Relaxed structures from a DFT study of an O vacancy in amorphous In-Ga-Zn oxide (In:Ga:Zn = 1:1:2)

They can include metastable forms and reference structures, such as a clean host or a free molecule. Learned potentials proposed many of the starting structures, and made any amorphous part.

A periodic cell (Ga18In18O89Zn36, charge +2), relaxed in HSE06:
161
Lattice="12.7268 0 0 0 12.7268 0 0 0 12.7268" pbc="T T T"
In 4.308 2.477 0.235
Zn 10.688 9.827 0.385
O 4.569 0.419 0.609
Ga 10.608 2.382 0.633
O 5.956 10.218 0.57
O 11.132 0.454 0.817
Ga 2.172 5.05 0.765
O 3.589 6.29 0.796
Zn 7.815 1.012 0.92
In 5.737 5.855 0.907
Zn 0.455 0.321 0.998
O 7.867 4.931 0.993
O 12.258 8.67 0.955
Ga 9.639 5.504 1.084
Zn 8.025 10.795 1.119
O 1.199 11.339 1.113
O 10.875 4.112 1.346
O 0.544 2.139 1.531
Zn 2.777 7.995 1.652
O 6.486 1.999 1.91
O 10.636 10.686 2.172
O 8.511 12.327 2.254
O 3.737 2.535 2.426
O 1.56 4.701 2.437
O 5.775 7.65 2.422
Ga 10.385 12.584 2.444
Zn 7.219 3.702 2.452
O 9.318 6.56 2.537
O 10.142 1.864 2.607
In 5.415 9.705 2.558
O 3.33 9.77 2.65
Ga 2.149 11.179 2.615
In 12.449 3.783 2.715
O 7.989 9.469 2.745
In 4.933 0.794 2.808
O 5.745 4.972 2.813
Zn 12.674 8.734 2.837
Zn 1.932 1.935 2.888
Zn 7.698 7.514 2.888
O 1.628 7.707 3.212
O 5.757 11.668 3.165
O 2.718 0.068 3.309
Ga 9.764 9.675 3.418
O 11.005 8.365 3.779
O 12.034 5.494 3.888
Ga 10.548 6.592 3.876
O 0.885 10.388 3.857
In 4.477 3.794 3.964
Zn 1.619 5.878 4.007
O 11.403 12.555 4.026
Ga 9.256 2.283 4.116
In 7.57 11.707 4.18
O 0.634 2.587 4.343
O 8.016 3.634 4.252
In 5.224 6.688 4.321
O 3.537 5.534 4.494
O 8.06 0.917 4.732
In 2.514 9.043 4.672
O 5.065 1.932 4.827
O 7.215 7.099 4.836
O 4.579 8.59 4.897
Ga 12.345 11.274 4.939
O 9.122 10.455 4.962
Zn 11.993 1.374 5.139
Zn 2.471 12.447 5.255
O 9.814 5.891 5.367
Zn 7.878 5.275 5.469
O 10.338 2.352 5.642
Zn 6.819 2.555 5.563
Zn 7.558 8.866 5.611
O 6.561 10.514 5.664
O 3.275 10.791 5.677
O 5.81 4.47 5.797
O 1.206 5.171 5.921
Zn 11.911 5.342 5.892
O 11.715 9.953 6.018
O 0.495 12.524 5.989
Ga 4.867 10.014 6.129
In 1.571 3.194 6.227
O 1.615 8.134 6.286
Zn 9.098 0.837 6.377
O 2.495 1.277 6.359
Zn 4.315 1.719 6.661
Ga 12.715 8.68 6.879
O 11.698 7.149 6.999
In 9.907 10.323 7.02
Zn 2.158 6.414 7.115
Zn 9.627 6.762 7.077
O 8.762 8.575 7.096
O 10.215 12.306 7.094
O 7.805 2.045 7.205
Ga 4.799 4.769 7.335
Zn 9.67 3.491 7.361
O 8.43 5.041 7.424
O 3.426 3.466 7.522
O 4.041 6.409 7.52
Ga 1.009 0.551 7.636
O 0.301 2.254 7.58
O 11.418 4.577 7.618
O 5.05 9.539 7.894
O 5.273 0.786 8.002
Ga 7.034 1.054 8.544
O 0.191 9.424 8.528
Ga 11.803 6.184 8.628
Zn 4.998 7.692 8.642
Zn 10.664 0.36 8.722
O 5.797 4.403 8.843
O 10.188 2.31 8.936
O 1.036 6.429 8.894
Zn 6.194 10.624 8.857
O 7.45 12.021 8.935
O 2.375 0.222 8.952
Ga 7.414 5.286 8.955
O 6.865 7.049 8.959
O 12.551 12.632 9.088
In 12.025 3.21 9.237
O 10.034 6.942 9.168
In 8.468 8.354 9.203
O 9.83 10.036 9.241
Zn 2.835 3.008 9.337
In 1.563 8.373 9.633
In 4.274 0.334 9.711
Zn 11.581 9.637 9.992
O 7.095 1.93 10.148
O 1.196 3.424 10.133
O 3.598 8.175 10.1
O 11.729 5.112 10.189
Ga 1.248 12.18 10.2
O 7.16 9.607 10.272
Zn 5.698 3.269 10.368
O 9.768 0.135 10.476
Zn 9.007 2.03 10.549
O 8.315 4.656 10.461
O 4.074 2.165 10.603
Zn 0.941 5.323 10.616
O 1.833 10.519 10.624
Zn 9.927 5.688 10.737
In 8.504 11.243 10.702
O 4.822 11.45 10.846
O 0.002 8.309 11.021
Zn 3.633 9.954 11.136
In 11.522 0.185 11.5
O 0.931 0.496 11.691
O 11.627 2.354 11.7
O 11.744 10.813 11.653
Zn 3.974 7.419 11.882
Zn 0.913 2.547 12.012
Zn 7.658 3.854 12.12
Zn 6.921 8.864 12.079
O 5.902 7.268 12.161
O 5.662 3.944 12.3
O 7.393 12.311 12.318
O 0.994 5.924 12.398
O 10.288 6.488 12.443
In 0.827 9.805 12.428
O 8.861 9.821 12.379
Zn 12.144 7.058 12.477
Ga 5.621 11.888 12.512
O 8.893 2.324 12.561
O 2.544 3.482 12.614
O 2.796 8.916 12.654

A periodic cell (Ga18In18O89Zn36, charge +2), relaxed in r2SCAN:
161
Lattice="12.7268 0 0 0 12.7268 0 0 0 12.7268" pbc="T T T"
O 8.794 2.378 0.076
O 5.277 10.048 0.141
Zn 2.482 12.654 0.138
O 2.503 3.159 0.221
O 4.323 0.272 0.538
In 4.471 2.528 0.541
Zn 10.818 9.862 0.487
Ga 2.061 4.841 0.841
Ga 10.489 2.417 0.861
Zn 7.785 0.947 0.956
O 7.848 4.98 1.034
In 5.605 5.803 0.98
O 3.438 6.084 0.951
O 12.277 8.612 1.038
O 11.26 0.673 1.102
O 11.027 4.275 1.095
Ga 9.614 5.582 1.079
O 1.526 11.323 1.063
Zn 8.151 10.887 1.19
Zn 2.727 7.828 1.717
O 6.337 1.976 1.769
O 10.836 10.659 2.332
O 6.199 11.591 2.349
O 8.744 12.476 2.297
O 5.757 7.623 2.418
Zn 7.165 3.689 2.457
O 1.351 4.571 2.494
In 5.47 9.68 2.46
O 3.784 2.379 2.63
O 9.351 6.557 2.592
O 8.133 9.384 2.592
Ga 10.616 12.499 2.561
In 4.967 0.553 2.725
Ga 2.194 11.121 2.729
O 3.394 9.681 2.78
O 10.548 2.427 2.851
O 5.636 4.872 2.883
Zn 7.696 7.467 2.881
Zn 12.637 8.693 2.95
In 12.207 3.823 2.962
O 1.597 7.667 3.313
O 2.924 12.674 3.348
Ga 9.754 9.715 3.491
Zn 2.13 1.766 3.608
O 10.976 8.411 3.942
O 0.885 10.388 3.886
O 12.003 5.598 4.021
Zn 1.594 5.806 4.034
Ga 10.494 6.649 3.995
O 8.128 3.757 4.109
In 7.452 11.853 4.112
In 4.405 3.633 4.183
O 11.418 12.656 4.214
Ga 9.397 2.49 4.264
O 0.578 2.598 4.348
In 5.121 6.652 4.294
O 3.487 5.438 4.6
O 5.65 0.407 4.741
O 8.348 0.965 4.726
O 7.146 6.964 4.819
In 2.476 9.075 4.768
O 6.294 10.097 4.775
O 8.988 10.544 4.987
Ga 12.496 11.397 5.032
O 4.32 8.272 5.325
Zn 3.707 0.062 5.374
Zn 12.071 1.493 5.376
O 3.2 2.038 5.377
Zn 7.892 5.165 5.446
O 9.766 5.925 5.477
Zn 7.546 8.794 5.513
Zn 6.759 1.881 5.567
O 5.804 3.542 5.72
O 3.46 10.921 5.702
O 10.403 2.493 5.83
O 1.158 5.215 5.986
Zn 11.902 5.431 6.019
Ga 4.932 9.899 6.044
O 0.68 12.68 5.989
O 11.748 10.09 6.08
Zn 9.309 0.842 6.426
In 1.825 3.295 6.377
O 1.559 8.291 6.429
Zn 2.125 6.531 7.043
Ga 12.657 8.805 7.03
In 9.88 10.376 7.014
O 11.633 7.277 7.12
O 8.684 8.639 7.06
Zn 9.549 6.77 7.167
O 7.922 1.934 7.274
O 10.353 12.329 7.267
O 0.367 2.209 7.448
Zn 4.962 3.04 7.366
Zn 9.465 3.461 7.518
O 8.246 5.019 7.45
Ga 0.797 0.43 7.724
O 11.315 4.693 7.703
O 3.865 6.518 7.813
O 5.512 9.634 7.757
O 3.193 3.623 7.948
O 5.365 1.233 8.09
Zn 4.99 7.897 8.567
Ga 7.14 1.135 8.737
O 0.241 9.631 8.654
O 2.333 12.649 8.694
Ga 11.743 6.277 8.77
Ga 3.869 5.071 8.91
O 0.932 6.543 8.924
Zn 10.571 0.294 8.989
O 10.195 2.301 9.027
In 12.037 3.244 9.047
O 5.623 4.312 8.971
Ga 7.216 5.317 8.974
O 6.772 7.105 8.995
Zn 6.066 10.796 9.149
O 7.516 12.088 9.075
O 9.936 7.012 9.18
In 8.375 8.445 9.185
O 12.512 12.633 9.218
O 9.838 10.069 9.284
In 4.111 0.522 9.516
In 1.643 8.461 9.665
O 3.703 8.372 10.068
Zn 11.575 9.706 10.099
Ga 1.271 11.954 10.094
O 7.256 2.052 10.326
O 0.893 3.482 10.299
O 11.544 5.122 10.301
O 7.164 9.658 10.405
Zn 5.629 3.162 10.549
O 8.165 4.788 10.487
Zn 1.361 5.383 10.473
O 3.285 5.386 10.606
O 4.815 11.586 10.605
Zn 9.741 5.815 10.749
O 9.955 0.158 10.816
Zn 9.212 2.044 10.8
O 2.012 10.481 10.812
In 8.604 11.283 10.815
O 4.071 2.001 10.943
O 12.721 8.314 11.042
Zn 2.172 2.466 11.16
O 1.316 0.54 11.489
Zn 3.789 9.779 11.465
Zn 3.754 6.962 11.656
O 11.977 10.911 11.743
O 11.362 2.39 11.844
Zn 6.407 8.715 11.842
In 11.831 0.29 11.866
Zn 12.169 4.134 11.936
Zn 7.639 3.915 12.13
O 5.68 7.063 12.108
O 5.663 3.975 12.392
O 0.736 5.55 12.417
O 10.224 6.607 12.439
Ga 5.53 11.838 12.356
O 7.301 12.213 12.431
Zn 12.123 7.062 12.451
In 0.899 9.708 12.526
O 9.107 10.068 12.467
O 2.662 8.524 12.655

A periodic cell (Ga18In18O89Zn36, charge +2), relaxed in HSE06:
161
Lattice="12.7268 0 0 0 12.7268 0 0 0 12.7268" pbc="T T T"
O 8.796 2.376 0.083
O 5.278 10.051 0.136
O 2.519 3.159 0.232
Zn 2.474 12.662 0.152
O 4.325 0.278 0.532
In 4.477 2.527 0.547
Zn 10.826 9.867 0.479
Ga 2.056 4.839 0.837
Ga 10.484 2.417 0.873
O 3.432 6.079 0.948
Zn 7.78 0.942 0.952
O 7.854 4.981 1.033
In 5.59 5.796 0.975
O 12.292 8.623 1.033
O 11.251 0.672 1.117
O 11.023 4.27 1.102
Ga 9.617 5.58 1.082
O 1.537 11.317 1.069
Zn 8.161 10.882 1.189
Zn 2.728 7.827 1.709
O 6.333 1.971 1.766
O 10.817 10.653 2.323
O 8.738 12.467 2.301
O 5.747 7.637 2.418
In 5.454 9.683 2.447
O 6.185 11.582 2.363
Zn 7.167 3.699 2.457
O 1.331 4.58 2.482
O 3.805 2.387 2.635
O 9.348 6.547 2.596
O 8.132 9.379 2.59
Ga 10.607 12.485 2.562
In 4.975 0.559 2.72
Ga 2.197 11.126 2.737
O 3.396 9.691 2.784
O 10.539 2.445 2.856
O 5.637 4.883 2.871
Zn 7.691 7.467 2.874
Zn 12.64 8.69 2.947
In 12.2 3.832 2.962
O 1.604 7.675 3.311
O 2.932 12.683 3.331
Ga 9.749 9.709 3.487
Zn 2.137 1.781 3.597
O 10.972 8.407 3.925
O 0.893 10.396 3.893
O 11.989 5.589 4.026
Zn 1.609 5.803 4.021
Ga 10.492 6.649 3.994
O 8.111 3.729 4.127
In 7.446 11.84 4.109
In 4.412 3.644 4.178
O 11.415 12.634 4.207
Ga 9.39 2.473 4.266
O 0.563 2.592 4.312
In 5.121 6.672 4.282
O 3.509 5.447 4.572
O 5.648 0.405 4.726
O 8.344 0.944 4.722
O 7.134 6.965 4.812
In 2.478 9.077 4.761
O 6.299 10.109 4.798
O 8.986 10.535 4.979
Ga 12.495 11.391 5.039
Zn 3.714 0.063 5.347
Zn 12.073 1.485 5.339
O 4.319 8.285 5.307
O 3.181 2.053 5.365
Zn 7.904 5.172 5.439
O 9.758 5.941 5.475
Zn 7.542 8.791 5.518
Zn 6.763 1.873 5.561
O 5.782 3.514 5.714
O 3.454 10.922 5.693
O 10.4 2.467 5.824
O 1.181 5.203 5.977
Zn 11.924 5.44 6.02
Ga 4.924 9.907 6.042
O 0.652 12.682 6.001
O 11.749 10.086 6.09
Zn 9.304 0.833 6.422
In 1.84 3.297 6.389
O 1.552 8.287 6.403
Zn 2.126 6.54 7.041
Ga 12.663 8.798 7.029
In 9.88 10.363 7.006
O 11.644 7.27 7.119
O 8.686 8.644 7.064
Zn 9.558 6.766 7.171
O 7.919 1.918 7.28
O 10.304 12.305 7.288
Zn 4.97 3.043 7.38
O 0.403 2.219 7.464
Zn 9.459 3.443 7.526
O 8.248 5.01 7.455
Ga 0.808 0.437 7.727
O 11.33 4.693 7.699
O 3.865 6.524 7.815
O 5.493 9.646 7.756
O 3.203 3.642 7.942
O 5.367 1.237 8.119
Zn 4.99 7.905 8.563
Ga 7.142 1.133 8.749
O 0.25 9.608 8.652
O 2.336 12.672 8.714
Ga 11.748 6.273 8.766
Ga 3.876 5.082 8.908
O 0.928 6.552 8.932
Zn 10.589 0.289 8.992
O 10.219 2.297 9.03
In 12.046 3.25 9.032
O 5.626 4.323 8.98
Ga 7.222 5.322 8.977
O 6.784 7.109 8.988
O 7.507 12.092 9.105
O 9.943 7.02 9.175
In 8.382 8.445 9.177
Zn 6.07 10.79 9.157
O 12.523 12.618 9.203
O 9.835 10.057 9.286
In 4.113 0.523 9.527
In 1.635 8.461 9.681
O 3.685 8.377 10.067
Zn 11.583 9.716 10.093
Ga 1.271 11.973 10.106
O 7.269 2.068 10.322
O 0.877 3.472 10.305
O 11.544 5.117 10.289
O 7.176 9.645 10.401
Zn 5.627 3.159 10.55
O 8.162 4.808 10.495
Zn 1.354 5.371 10.47
O 3.276 5.399 10.593
O 4.812 11.595 10.607
Zn 9.747 5.827 10.744
O 9.961 0.141 10.819
Zn 9.225 2.026 10.808
O 2.003 10.497 10.817
In 8.607 11.274 10.813
O 4.064 2 10.939
O 0.002 8.328 11.051
Zn 2.164 2.467 11.177
O 1.298 0.543 11.505
Zn 3.775 9.783 11.462
Zn 3.758 6.965 11.65
O 11.986 10.922 11.747
Zn 6.415 8.717 11.85
In 11.818 0.288 11.891
O 11.358 2.376 11.865
Zn 12.157 4.127 11.926
Zn 7.641 3.919 12.133
O 5.677 7.068 12.128
O 5.662 3.966 12.401
O 0.732 5.539 12.415
O 10.237 6.594 12.444
Ga 5.527 11.838 12.354
O 7.295 12.204 12.433
Zn 12.135 7.066 12.454
In 0.902 9.719 12.526
O 9.111 10.072 12.459
O 2.653 8.533 12.654

A periodic cell (Ga18In18O89Zn36, charge +2), relaxed in r2SCAN:
161
Lattice="12.7268 0 0 0 12.7268 0 0 0 12.7268" pbc="T T T"
In 4.487 2.539 0.331
O 4.456 0.376 0.477
Zn 7.735 1.128 0.561
Zn 10.437 9.796 0.616
Ga 2.208 5.105 0.654
O 3.659 6.285 0.714
Ga 10.493 2.581 0.858
O 11.105 4.483 0.913
Ga 9.64 5.68 1.019
In 5.803 5.874 1.043
O 7.911 4.963 1.103
O 12.085 8.699 1.089
Zn 7.811 11.161 1.1
O 10.817 0.639 1.197
O 0.952 11.461 1.301
O 6.355 2.115 1.531
Zn 2.567 7.858 1.546
O 0.73 2.011 1.663
Zn 12.665 0.267 1.901
In 5.144 9.546 1.857
O 8.319 12.724 2.042
O 1.609 4.767 2.332
O 5.997 7.729 2.408
O 10.387 10.701 2.392
O 6.142 11.252 2.393
In 5.105 0.576 2.493
O 3.9 2.484 2.514
Zn 7.186 3.622 2.453
O 9.441 6.673 2.541
O 3.243 9.75 2.558
Ga 2.16 11.255 2.611
In 12.577 3.7 2.697
O 10.596 2.836 2.836
Ga 10.024 12.531 2.797
O 5.729 4.958 2.933
Zn 0.032 8.634 2.89
Zn 2.133 1.827 3.048
Zn 7.87 7.591 3.129
O 3.031 0.014 3.245
O 1.705 7.691 3.26
O 11.784 0.095 3.696
O 12.187 5.394 3.947
Ga 10.671 6.43 3.883
O 8.347 9.355 3.883
Ga 10.157 9.649 3.885
O 0.929 10.415 3.889
Zn 1.579 5.852 3.951
O 11.233 8.151 3.975
In 4.372 3.741 4.106
O 7.978 3.324 4.197
In 7.278 11.592 4.159
In 5.214 6.792 4.25
O 0.843 2.627 4.392
Ga 9.795 3.469 4.37
O 5.869 0.543 4.481
O 9.105 12.444 4.477
O 3.556 5.632 4.612
In 2.52 9.231 4.707
Ga 12.423 11.459 4.825
O 7.174 6.863 4.968
O 9.773 5.278 5.06
O 4.449 8.519 5.12
Zn 3.81 0.194 5.186
Zn 12.165 1.526 5.169
Zn 6.887 2.026 5.304
O 11.037 10.401 5.33
O 3.518 2.138 5.472
Zn 7.471 4.939 5.528
O 3.543 11.066 5.569
O 10.471 2.404 5.73
O 5.829 3.723 5.67
Zn 7.596 8.736 5.668
O 6.644 10.421 5.737
O 1.349 5.138 5.915
Zn 12.146 5.263 5.982
O 0.453 12.635 5.996
Zn 9.428 0.666 6.084
Ga 4.918 10.028 6.183
In 1.841 3.157 6.302
O 1.646 8.162 6.256
Zn 2.662 6.492 6.391
O 11.558 6.984 6.836
O 7.992 1.754 6.927
Zn 9.579 6.585 6.952
O 8.973 8.559 6.993
Zn 4.813 2.856 7.088
O 8.365 4.963 7.344
In 10.386 10.206 7.333
O 10.205 12.236 7.334
Zn 9.621 3.344 7.443
Ga 0.244 8.124 7.401
O 0.425 2.16 7.485
O 11.416 4.502 7.63
O 4.106 6.522 7.576
Ga 0.67 0.342 7.737
O 5.325 1.153 7.867
O 3.179 3.574 7.954
O 5.002 9.667 7.952
O 12.207 9.587 8.154
Ga 7.125 1.019 8.41
Ga 3.976 5.092 8.645
Ga 11.642 6.098 8.706
Zn 4.915 7.904 8.658
O 2.217 0.08 8.778
O 5.688 4.345 8.83
Ga 7.275 5.316 8.846
O 0.657 6.84 8.766
O 6.785 7.088 8.841
O 7.42 12.023 8.929
Zn 10.519 0.312 8.963
O 10.263 2.3 9.019
In 12.175 3.163 9.116
O 9.92 6.902 9.064
In 8.384 8.402 9.071
Zn 5.944 10.805 9.097
O 12.413 12.484 9.198
In 4.055 0.682 9.4
O 9.759 9.996 9.468
O 7.271 2.016 9.957
Zn 11.587 9.583 10.075
O 11.463 4.993 10.241
O 3.668 8.092 10.243
Ga 1.233 12.158 10.247
O 3.26 5.458 10.339
O 7.105 9.615 10.253
Zn 5.825 3.194 10.389
O 8.169 4.744 10.386
O 4.661 11.694 10.413
Zn 9.088 2.15 10.607
O 0.878 3.217 10.569
Zn 2.718 3.589 10.617
In 1.676 7.237 10.618
Zn 9.718 5.819 10.705
In 8.444 11.265 10.685
O 9.732 0.197 10.761
O 4.155 2.226 10.763
O 1.801 10.573 10.838
O 12.635 8.32 11.067
Zn 3.509 9.738 11.29
Zn 4.423 6.706 11.419
O 0.805 0.375 11.74
In 11.454 0.167 11.916
Zn 12.293 4.359 11.858
O 11.468 10.765 11.874
Zn 6.902 8.829 12.002
O 11.611 2.388 12.092
Zn 7.631 4.081 12.114
Ga 5.338 11.92 12.115
O 6.129 7.125 12.17
O 7.148 12.278 12.184
O 5.662 4.125 12.253
O 0.858 5.886 12.293
O 10.083 6.754 12.344
Zn 1.007 2.167 12.392
Zn 11.978 7.197 12.53
In 0.648 9.945 12.521
O 8.867 2.549 12.576
O 2.298 8.603 12.582
O 5.144 10.068 12.559
O 2.612 3.447 12.666
O 8.534 9.83 12.694

A periodic cell (Ga18In18O89Zn36, charge +2), relaxed in HSE06:
161
Lattice="12.7268 0 0 0 12.7268 0 0 0 12.7268" pbc="T T T"
In 4.492 2.544 0.331
O 4.479 0.39 0.476
Zn 7.737 1.129 0.565
Ga 2.203 5.097 0.644
Zn 10.439 9.799 0.617
O 3.652 6.274 0.716
Ga 10.497 2.58 0.862
O 11.096 4.476 0.908
Ga 9.641 5.678 1.018
In 5.8 5.875 1.036
O 7.911 4.972 1.094
O 12.095 8.706 1.087
Zn 7.812 11.167 1.093
O 10.821 0.634 1.203
O 0.964 11.462 1.31
O 6.356 2.118 1.534
Zn 2.574 7.854 1.551
O 0.731 2.008 1.679
Zn 12.663 0.263 1.91
In 5.146 9.564 1.865
O 8.33 12.725 2.033
O 1.588 4.774 2.314
Zn 7.185 3.636 2.447
O 5.983 7.747 2.41
O 10.377 10.692 2.4
O 6.149 11.255 2.396
In 5.112 0.59 2.485
O 3.914 2.497 2.518
O 9.437 6.651 2.547
O 3.256 9.755 2.57
Ga 2.169 11.253 2.617
In 12.582 3.695 2.704
O 10.608 2.852 2.837
Ga 10.018 12.516 2.799
O 5.724 4.971 2.917
Zn 0.026 8.63 2.893
Zn 2.146 1.837 3.049
Zn 7.867 7.584 3.133
O 3.044 0.016 3.233
O 1.705 7.701 3.263
O 11.773 0.079 3.702
O 12.185 5.392 3.938
Zn 1.586 5.852 3.936
Ga 10.671 6.422 3.88
O 8.354 9.338 3.893
Ga 10.154 9.646 3.894
O 0.941 10.426 3.899
O 11.222 8.144 3.966
In 4.383 3.753 4.1
O 7.984 3.332 4.19
In 5.208 6.809 4.236
In 7.262 11.591 4.162
O 0.839 2.632 4.395
Ga 9.797 3.464 4.371
O 5.866 0.541 4.464
O 9.082 12.433 4.47
O 3.571 5.635 4.595
In 2.51 9.231 4.712
Ga 12.423 11.455 4.831
O 7.154 6.857 4.963
O 9.789 5.268 5.061
O 4.424 8.506 5.13
Zn 3.817 0.189 5.165
Zn 12.163 1.52 5.151
Zn 6.896 2.027 5.291
O 11.042 10.393 5.335
O 3.504 2.15 5.454
Zn 7.468 4.938 5.533
O 3.534 11.06 5.571
O 10.464 2.389 5.723
O 5.826 3.709 5.654
Zn 7.597 8.734 5.669
O 6.618 10.405 5.707
O 1.36 5.141 5.9
Zn 12.157 5.273 5.976
O 0.432 12.639 6.004
Zn 9.417 0.644 6.087
Ga 4.902 10.018 6.182
In 1.843 3.168 6.292
O 1.64 8.168 6.258
Zn 2.67 6.502 6.381
O 11.563 6.979 6.841
O 7.98 1.734 6.918
Zn 9.583 6.588 6.966
O 8.971 8.566 7
Zn 4.796 2.847 7.069
O 8.366 4.963 7.348
In 10.388 10.198 7.336
Zn 9.64 3.344 7.442
Ga 0.245 8.121 7.405
O 10.158 12.208 7.35
O 0.464 2.17 7.5
O 11.436 4.499 7.63
O 4.09 6.526 7.592
Ga 0.699 0.353 7.734
O 5.315 1.164 7.887
O 3.184 3.593 7.929
O 5.008 9.669 7.948
O 12.195 9.576 8.151
Ga 7.118 1.022 8.408
Ga 3.977 5.092 8.648
Ga 11.644 6.094 8.703
Zn 4.905 7.91 8.657
O 2.228 0.083 8.792
O 5.69 4.367 8.839
O 0.648 6.847 8.774
O 6.796 7.099 8.838
Ga 7.278 5.327 8.851
O 7.404 12.033 8.94
Zn 10.547 0.307 8.955
O 10.29 2.294 9.017
In 12.188 3.166 9.11
O 9.926 6.91 9.061
In 8.387 8.406 9.067
Zn 5.935 10.804 9.111
O 12.431 12.474 9.17
In 4.056 0.685 9.412
O 9.755 9.988 9.472
O 7.283 2.031 9.944
Zn 11.588 9.583 10.076
O 11.461 4.988 10.229
O 7.118 9.616 10.25
Ga 1.225 12.152 10.243
O 3.254 5.452 10.336
O 3.645 8.084 10.255
Zn 5.821 3.195 10.376
O 8.163 4.769 10.393
O 4.67 11.715 10.419
Zn 9.096 2.126 10.602
O 0.867 3.215 10.575
Zn 2.707 3.591 10.631
In 1.667 7.236 10.613
Zn 9.725 5.827 10.7
In 8.44 11.269 10.668
O 9.747 0.179 10.755
O 4.153 2.231 10.756
O 1.8 10.583 10.855
O 12.649 8.327 11.069
Zn 3.491 9.724 11.317
Zn 4.404 6.705 11.434
O 0.779 0.366 11.728
In 11.443 0.16 11.933
Zn 12.281 4.357 11.85
O 11.478 10.768 11.883
Zn 6.906 8.832 11.999
O 11.616 2.377 12.109
Zn 7.637 4.079 12.114
Ga 5.345 11.922 12.117
O 6.109 7.136 12.186
O 7.154 12.274 12.176
O 5.667 4.114 12.261
O 0.866 5.885 12.281
O 10.095 6.745 12.348
Zn 0.999 2.148 12.399
Zn 11.988 7.209 12.53
In 0.65 9.954 12.528
O 8.875 2.544 12.574
O 2.289 8.615 12.6
O 5.139 10.08 12.575
O 2.615 3.434 12.675
O 8.533 9.827 12.699

A periodic cell (Ga18In18O89Zn36, charge +2), relaxed in r2SCAN:
161
Lattice="12.7268 0 0 0 12.7268 0 0 0 12.7268" pbc="T T T"
O 8.777 2.37 0.102
O 5.282 10.049 0.148
Zn 2.485 12.658 0.135
O 2.486 3.138 0.245
Zn 10.831 9.868 0.486
O 4.319 0.276 0.562
In 4.455 2.528 0.573
Ga 10.471 2.399 0.887
Ga 2.044 4.82 0.864
Zn 7.766 0.947 0.993
In 5.594 5.8 1.001
O 3.424 6.062 0.977
O 12.279 8.615 1.048
O 11.261 0.666 1.131
O 11.007 4.256 1.134
O 7.822 4.973 1.075
Ga 9.598 5.567 1.109
O 1.524 11.327 1.055
Zn 8.171 10.893 1.2
Zn 2.708 7.815 1.71
O 6.321 1.985 1.801
O 10.83 10.658 2.338
O 8.736 12.473 2.325
O 5.766 7.638 2.416
In 5.459 9.694 2.414
O 6.178 11.609 2.378
Zn 7.125 3.697 2.507
O 1.346 4.524 2.522
O 9.349 6.548 2.619
O 8.129 9.401 2.598
Ga 10.609 12.497 2.589
O 3.775 2.414 2.676
Ga 2.187 11.144 2.721
In 4.952 0.574 2.766
O 3.392 9.704 2.783
O 10.51 2.403 2.88
O 5.589 4.897 2.935
Zn 7.709 7.489 2.886
In 12.176 3.802 2.999
Zn 12.628 8.704 2.954
O 1.592 7.674 3.298
O 2.905 12.694 3.361
Ga 9.753 9.715 3.5
Zn 2.107 1.786 3.622
O 0.879 10.401 3.873
O 12.009 5.6 4.034
Zn 1.516 5.815 3.995
Ga 10.494 6.646 4.023
O 10.973 8.409 3.952
In 7.434 11.838 4.137
In 4.344 3.679 4.248
O 8.094 3.743 4.153
O 11.396 12.627 4.249
Ga 9.362 2.469 4.294
In 5.157 6.693 4.286
O 0.533 2.568 4.365
O 3.475 5.546 4.715
In 2.478 9.118 4.744
O 5.62 0.406 4.779
O 8.314 0.947 4.76
O 7.17 6.983 4.828
O 6.288 10.089 4.805
O 8.989 10.52 5.008
Ga 12.498 11.38 5.053
Zn 3.677 0.069 5.393
Zn 12.036 1.466 5.404
O 3.16 2.054 5.4
O 4.294 8.259 5.366
Zn 7.9 5.177 5.47
O 9.77 5.912 5.499
Zn 7.572 8.814 5.536
Zn 6.725 1.883 5.596
O 3.45 10.92 5.713
O 5.764 3.545 5.753
O 10.374 2.471 5.854
O 1.183 5.187 5.952
O 0.687 12.666 5.999
Zn 11.953 5.466 6.065
Ga 4.924 9.898 6.065
O 11.798 10.047 6.103
O 1.584 8.192 6.342
In 1.77 3.268 6.427
Zn 9.273 0.825 6.468
Zn 2.548 6.482 6.547
Ga 12.717 8.723 7.022
In 9.929 10.346 7.026
O 11.636 7.243 7.141
O 8.705 8.627 7.084
Zn 9.561 6.752 7.195
O 7.897 1.938 7.296
O 10.357 12.315 7.269
Zn 4.945 3.044 7.409
O 0.33 2.174 7.487
Zn 9.47 3.459 7.527
O 8.24 5.018 7.477
Ga 0.78 0.395 7.74
O 11.319 4.672 7.719
O 3.934 6.518 7.82
O 5.508 9.647 7.778
O 3.169 3.639 7.96
O 5.352 1.234 8.119
Zn 5.021 7.909 8.598
O 0.284 9.571 8.638
O 2.324 12.643 8.711
Ga 7.127 1.147 8.768
Ga 11.739 6.245 8.819
Ga 3.833 5.085 8.923
Zn 10.563 0.27 9.002
O 10.169 2.275 9.041
O 5.598 4.317 8.996
Ga 7.197 5.313 8.995
O 0.867 6.502 9.048
O 6.79 7.111 9.029
In 12.007 3.226 9.089
O 7.52 12.101 9.103
O 9.944 7 9.213
In 8.399 8.444 9.206
Zn 6.077 10.807 9.161
O 12.499 12.568 9.221
O 9.86 10.067 9.296
In 4.097 0.517 9.54
In 1.647 8.379 9.669
O 3.712 8.355 10.079
Zn 11.606 9.693 10.087
Ga 1.266 11.93 10.108
O 0.872 3.459 10.333
O 11.469 5.049 10.334
O 7.237 2.057 10.36
O 7.172 9.661 10.414
O 8.122 4.788 10.523
Zn 1.354 5.35 10.524
Zn 5.608 3.174 10.574
O 3.282 5.382 10.63
O 4.816 11.585 10.626
O 9.955 0.151 10.835
Zn 9.201 2.031 10.823
Zn 9.704 5.802 10.779
O 2.018 10.464 10.818
In 8.61 11.28 10.832
O 4.061 1.997 10.967
O 12.718 8.32 11.071
Zn 2.161 2.449 11.179
O 1.308 0.53 11.492
Zn 3.791 9.781 11.453
Zn 3.754 6.961 11.67
O 11.984 10.911 11.747
Zn 6.411 8.707 11.839
In 11.828 0.281 11.892
O 11.342 2.373 11.87
Zn 12.138 4.125 11.967
O 5.674 7.067 12.135
Zn 7.622 3.901 12.165
O 5.644 3.976 12.426
Ga 5.53 11.846 12.376
O 0.71 5.534 12.46
O 10.209 6.59 12.468
Zn 12.106 7.063 12.465
In 0.907 9.7 12.526
O 9.114 10.062 12.476
O 7.302 12.211 12.459
O 2.677 8.517 12.661
